Relaxed crystal structures

La2CuInS5 (Cmc21), relaxed in PBE:
{"group": "Cmc2_1", "cell": {"a": 3.97, "b": 16.734, "c": 11.75}, "sites": [["La", "4a", 0, 0.1112, 0], ["La", "4a", 0, 0.1226, 0.3848], ["In", "4a", 0, 0.1918, 0.6849], ["Cu", "4a", 0, 0.5017, 0.2059], ["S", "4a", 0, 0.0418, 0.6303], ["S", "4a", 0, 0.2898, 0.0286], ["S", "4a", 0, 0.3013, 0.339], ["S", "4a", 0, 0.3533, 0.6873], ["S", "4a", 0, 0.5019, 0.9011]]}

LiLa2ScS5 (Cmc21), relaxed in PBE:
{"group": "Cmc2_1", "cell": {"a": 3.989, "b": 16.47, "c": 11.794}, "sites": [["La", "4a", 0, 0.1067, 0], ["La", "4a", 0, 0.1293, 0.3819], ["Sc", "4a", 0, 0.1996, 0.6755], ["Li", "4a", 0, 0.4536, 0.2204], ["S", "4a", 0, 0.0545, 0.622], ["S", "4a", 0, 0.2841, 0.0269], ["S", "4a", 0, 0.31, 0.3229], ["S", "4a", 0, 0.3578, 0.6851], ["S", "4a", 0, 0.497, 0.9064]]}

BaEr3O4N (Cmc21), relaxed in PBE:
{"group": "Cmc2_1", "cell": {"a": 3.402, "b": 11.349, "c": 14.385}, "sites": [["Ba", "4a", 0, 0.5214, 0.25], ["Er", "4a", 0, 0.0057, 0.0047], ["Er", "4a", 0, 0.2632, 0.1132], ["Er", "4a", 0, 0.268, 0.3958], ["O", "4a", 0, 0.1943, 0.2542], ["N", "4a", 0, 0.3658, 0.5493], ["O", "4a", 0, 0.3611, 0.9523], ["O", "4a", 0, 0.1069, 0.6315], ["O", "4a", 0, 0.1058, 0.8697]]}

BaLa3O4N (Cmc21), relaxed in PBE:
{"group": "Cmc2_1", "cell": {"a": 3.651, "b": 12.224, "c": 15.127}, "sites": [["Ba", "4a", 0, 0.5196, 0.25], ["La", "4a", 0, 0.0045, 0.0029], ["La", "4a", 0, 0.2629, 0.1161], ["La", "4a", 0, 0.2661, 0.3917], ["O", "4a", 0, 0.1706, 0.2524], ["N", "4a", 0, 0.3614, 0.5427], ["O", "4a", 0, 0.3595, 0.9542], ["O", "4a", 0, 0.1042, 0.6358], ["O", "4a", 0, 0.105, 0.8645]]}

BaLa3O4N (Cmc21), relaxed in PBE:
{"group": "Cmc2_1", "cell": {"a": 3.641, "b": 12.189, "c": 15.305}, "sites": [["Ba", "4a", 0, 0.5163, 0.25], ["La", "4a", 0, 0.0014, 0.0038], ["La", "4a", 0, 0.2707, 0.1176], ["La", "4a", 0, 0.2626, 0.3871], ["O", "4a", 0, 0.1716, 0.2527], ["O", "4a", 0, 0.3639, 0.5375], ["O", "4a", 0, 0.3638, 0.9515], ["N", "4a", 0, 0.104, 0.6324], ["O", "4a", 0, 0.111, 0.8667]]}

LaEr3CO4 (Cmc21), relaxed in PBE:
{"group": "Cmc2_1", "cell": {"a": 3.43, "b": 11.367, "c": 13.866}, "sites": [["La", "4a", 0, 0.5267, 0.247], ["Er", "4a", 0, -0.0035, 0.0095], ["Er", "4a", 0, 0.2597, 0.1202], ["Er", "4a", 0, 0.2774, 0.4052], ["O", "4a", 0, 0.1721, 0.2641], ["C", "4a", 0, 0.3721, 0.5633], ["O", "4a", 0, 0.3497, 0.9594], ["O", "4a", 0, 0.0993, 0.651], ["O", "4a", 0, 0.0943, 0.8636]]}

LaEr3O3N2 (Cmcm), relaxed in PBE:
{"group": "Cmcm", "cell": {"a": 3.391, "b": 11.249, "c": 13.882}, "sites": [["La", "4c", 0, 0.4751, 0.25], ["Er", "4a", 0, 0, 0], ["Er", "8f", 0, 0.2647, 0.6058], ["O", "4c", 0, 0.8267, 0.25], ["O", "8f", 0, 0.0943, 0.1449], ["N", "8f", 0, 0.3613, 0.0506]]}

La4O3N2 (Cmcm), relaxed in PBE:
{"group": "Cmcm", "cell": {"a": 3.567, "b": 12.235, "c": 14.768}, "sites": [["La", "4a", 0, 0, 0], ["La", "4c", 0, 0.4845, 0.25], ["La", "8f", 0, 0.2608, 0.6105], ["O", "4c", 0, 0.8539, 0.25], ["O", "8f", 0, 0.087, 0.1493], ["N", "8f", 0, 0.3544, 0.0438]]}

BaPr3O4N (Cmc21), relaxed in PBE:
{"group": "Cmc2_1", "cell": {"a": 3.61, "b": 12.093, "c": 15.095}, "sites": [["Ba", "4a", 0, 0.5201, 0.25], ["Pr", "4a", 0, 0.0045, 0.0042], ["Pr", "4a", 0, 0.2626, 0.1166], ["Pr", "4a", 0, 0.2667, 0.3931], ["O", "4a", 0, 0.1741, 0.2538], ["N", "4a", 0, 0.3644, 0.5467], ["O", "4a", 0, 0.3595, 0.9542], ["O", "4a", 0, 0.1048, 0.6373], ["O", "4a", 0, 0.1048, 0.8644]]}

BaLa3PS4 (Cmc21), relaxed in PBE:
{"group": "Cmc2_1", "cell": {"a": 4.239, "b": 14.112, "c": 17.646}, "sites": [["Ba", "4a", 0, 0.5213, 0.25], ["La", "4a", 0, -0.002, 0.0083], ["La", "4a", 0, 0.2611, 0.1178], ["La", "4a", 0, 0.2742, 0.4008], ["S", "4a", 0, 0.1783, 0.2615], ["P", "4a", 0, 0.3688, 0.5554], ["S", "4a", 0, 0.3568, 0.9615], ["S", "4a", 0, 0.1032, 0.6485], ["S", "4a", 0, 0.095, 0.864]]}

La2Mg2S5 (Cmc21), relaxed in PBE:
{"group": "Cmc2_1", "cell": {"a": 4.052, "b": 16.486, "c": 11.86}, "sites": [["La", "4a", 0, 0.1117, 0], ["La", "4a", 0, 0.1367, 0.3883], ["Mg", "4a", 0, 0.2077, 0.6773], ["Mg", "4a", 0, 0.4545, 0.2249], ["S", "4a", 0, 0.0536, 0.6217], ["S", "4a", 0, 0.2848, 0.0276], ["S", "4a", 0, 0.3135, 0.3256], ["S", "4a", 0, 0.362, 0.6875], ["S", "4a", 0, 0.4941, 0.9139]]}

Ba2YInS5 (Cmc21), relaxed in PBE:
{"group": "Cmc2_1", "cell": {"a": 4.143, "b": 18.312, "c": 12.993}, "sites": [["Ba", "4a", 0, 0.116, 0], ["Ba", "4a", 0, 0.1328, 0.3673], ["Y", "4a", 0, 0.2121, 0.6608], ["In", "4a", 0, 0.4472, 0.2402], ["S", "4a", 0, 0.0523, 0.6303], ["S", "4a", 0, 0.2893, 0.0237], ["S", "4a", 0, 0.3137, 0.3054], ["S", "4a", 0, 0.3553, 0.6795], ["S", "4a", 0, 0.4958, 0.9084]]}

Ba2YInSe2S3 (Cmc21), relaxed in PBE:
{"group": "Cmc2_1", "cell": {"a": 4.193, "b": 18.838, "c": 13.11}, "sites": [["Ba", "4a", 0, 0.1224, 0], ["Ba", "4a", 0, 0.1371, 0.3625], ["Y", "4a", 0, 0.2112, 0.6581], ["In", "4a", 0, 0.4434, 0.242], ["Se", "4a", 0, 0.0504, 0.6222], ["S", "4a", 0, 0.2899, 0.022], ["S", "4a", 0, 0.3126, 0.3025], ["S", "4a", 0, 0.35, 0.6774], ["Se", "4a", 0, 0.4954, 0.914]]}

Ba2ScInS5 (Cmc21), relaxed in PBE:
{"group": "Cmc2_1", "cell": {"a": 4.061, "b": 18.118, "c": 12.888}, "sites": [["Ba", "4a", 0, 0.1179, 0], ["Ba", "4a", 0, 0.1351, 0.3725], ["Sc", "4a", 0, 0.2146, 0.6621], ["In", "4a", 0, 0.4435, 0.239], ["S", "4a", 0, 0.0574, 0.6269], ["S", "4a", 0, 0.2889, 0.0344], ["S", "4a", 0, 0.3094, 0.3021], ["S", "4a", 0, 0.3497, 0.6813], ["S", "4a", 0, 0.4968, 0.907]]}

Ba2LaInSe3S2 (Cmc21), relaxed in PBE:
{"group": "Cmc2_1", "cell": {"a": 4.321, "b": 19.258, "c": 13.217}, "sites": [["Ba", "4a", 0, 0.1177, 0], ["Ba", "4a", 0, 0.1318, 0.3558], ["La", "4a", 0, 0.2109, 0.651], ["In", "4a", 0, 0.4466, 0.2403], ["Se", "4a", 0, 0.0452, 0.6239], ["S", "4a", 0, 0.291, 0.0114], ["Se", "4a", 0, 0.3154, 0.3139], ["S", "4a", 0, 0.3539, 0.6741], ["Se", "4a", 0, 0.4936, 0.912]]}
